Relaxed structures: Fm-3m BaO(100) on P4/nmm SrTiN2(001)

1 cell of BaO(100) on 1 of SrTiN2(001), with [01-1] along [100]; the film is strained by −0.6% and −0.6% in the plane and +0.7% along its normal. The learned potential PET-MAD placed the film on the substrate, for up to three pairs of terminations. DFT then relaxed up to 6 Å on each side of the interface, with the rest of the substrate held and the rest of the film rigid, and the same atoms of each slab alone.

The interface (7 Ba, 12 N, 7 O, 6 Sr and 6 Ti atoms), relaxed in r2SCAN+rVV10:
38
Lattice="3.877 0 0 0 3.877 0 0 0 53.76" pbc="T T F"
Sr 0.007 1.942 6.923
N 1.942 0 7.08
Ti 1.94 0.003 8.896
N 3.875 0.002 9.556
N 1.935 1.941 9.557
Ti 0 1.94 10.213
N 0 1.939 12.042
Sr 1.939 0 12.148
Sr 0 1.939 14.638
N 1.939 0 14.745
Ti 1.939 0 16.573
N 0 0 17.239
N 1.939 1.939 17.239
Ti 0 1.939 17.906
N 0 1.939 19.734
Sr 1.939 0 19.84
Sr 0 1.939 22.33
N 1.939 0 22.437
Ti 1.939 0 24.259
N 0 0 24.921
N 1.939 1.938 24.921
Ti 0.001 1.938 25.582
N 0.001 1.938 27.407
Sr 1.94 0 27.549
O 1.94 0 30.098
Ba 0.005 1.935 30.169
Ba 1.944 3.872 32.942
O 0.001 1.938 32.972
Ba 0.005 1.933 35.715
O 1.944 3.872 35.715
O 0.005 1.933 38.491
Ba 1.944 3.872 38.491
Ba 0.005 1.933 41.267
O 1.944 3.872 41.267
O 3.876 1.938 44.115
Ba 1.947 3.876 44.057
O 1.94 3.864 46.657
Ba 0.005 1.932 46.802

The strained slab of Fm-3m BaO(100) alone (7 Ba and 7 O atoms), relaxed in r2SCAN+rVV10:
14
Lattice="3.877 0 0 0 3.877 0 0 0 30.24" pbc="T T F"
Ba 0.007 1.929 6.816
O 1.944 3.866 6.958
O 0.007 1.93 9.474
Ba 1.946 3.867 9.558
Ba 0.009 1.929 12.344
O 1.947 3.868 12.344
O 0.009 1.929 15.12
Ba 1.947 3.868 15.12
Ba 0.009 1.929 17.896
O 1.947 3.868 17.896
O 0.002 1.933 20.744
Ba 1.95 3.871 20.686
O 1.943 3.86 23.286
Ba 0.009 1.928 23.431
